Relaxed structures: R-3m Bi2Te2S(0001) on Pnma GeSe(001)

5 cells of Bi2Te2S(0001) on 2 of GeSe(001), with [10-10] along [010]; the film is strained by +2.6% and +2.4% in the plane and −3.4% along its normal. The learned potential PET-MAD placed the film on the substrate, for up to three pairs of terminations. DFT then relaxed up to 6 Å on each side of the interface, with the rest of the substrate held and the rest of the film rigid, and the same atoms of each slab alone.

The strained slab of R-3m Bi2Te2S(0001) alone (30 Bi, 15 S and 30 Te atoms), relaxed in r2SCAN+rVV10:
75
Lattice="-7.5709 0 0 -3.7854 -10.9043 0 0 0 40.32" pbc="T T F"
Te -10.448 -9.843 6.905
Te -6.666 -7.663 6.907
Te -2.883 -5.482 6.908
Te -6.667 -3.303 6.907
Te -2.88 -1.121 6.905
Bi -5.403 -9.843 8.619
Bi -9.19 -7.661 8.622
Bi -5.405 -5.481 8.623
Bi -1.619 -3.301 8.622
Bi -5.404 -1.12 8.621
S -7.926 -9.845 10.321
S -4.143 -7.666 10.321
S -7.926 -5.483 10.321
S -4.14 -3.303 10.322
S -7.929 -1.121 10.32
Bi -10.453 -9.847 11.996
Bi -6.668 -7.667 11.996
Bi -2.882 -5.486 11.996
Bi -6.668 -3.305 11.996
Bi -2.882 -1.124 11.996
Te -5.404 -9.849 13.719
Te -9.189 -7.668 13.719
Te -5.404 -5.487 13.719
Te -1.618 -3.306 13.719
Te -5.404 -1.125 13.719
Te -7.924 -9.841 16.756
Te -4.139 -7.66 16.756
Te -7.925 -5.479 16.756
Te -4.139 -3.299 16.756
Te -7.925 -1.118 16.756
Bi -10.447 -9.843 18.478
Bi -6.662 -7.662 18.478
Bi -2.876 -5.481 18.478
Bi -6.662 -3.3 18.478
Bi -2.876 -1.119 18.478
S -5.401 -9.845 20.16
S -9.186 -7.664 20.16
S -5.401 -5.483 20.16
S -1.615 -3.302 20.16
S -5.401 -1.121 20.16
Bi -7.93 -9.847 21.844
Bi -4.144 -7.667 21.844
Bi -7.93 -5.486 21.844
Bi -4.144 -3.305 21.844
Bi -7.93 -1.124 21.844
Te -10.451 -9.849 23.568
Te -6.665 -7.668 23.568
Te -2.88 -5.487 23.568
Te -6.665 -3.306 23.568
Te -2.88 -1.125 23.568
Te -5.401 -9.841 26.605
Te -9.186 -7.66 26.605
Te -5.401 -5.479 26.605
Te -1.615 -3.299 26.605
Te -5.401 -1.118 26.605
Bi -7.923 -9.843 28.327
Bi -4.138 -7.662 28.327
Bi -7.924 -5.481 28.327
Bi -4.138 -3.3 28.327
Bi -7.923 -1.119 28.327
S -10.441 -9.841 29.999
S -6.655 -7.66 29.999
S -2.87 -5.479 29.999
S -6.655 -3.299 29.999
S -2.87 -1.118 29.999
Bi -5.401 -9.84 31.698
Bi -9.186 -7.659 31.698
Bi -5.401 -5.478 31.698
Bi -1.615 -3.297 31.698
Bi -5.401 -1.117 31.698
Te -7.92 -9.844 33.415
Te -4.135 -7.663 33.415
Te -7.92 -5.483 33.415
Te -4.135 -3.302 33.415
Te -7.92 -1.121 33.415
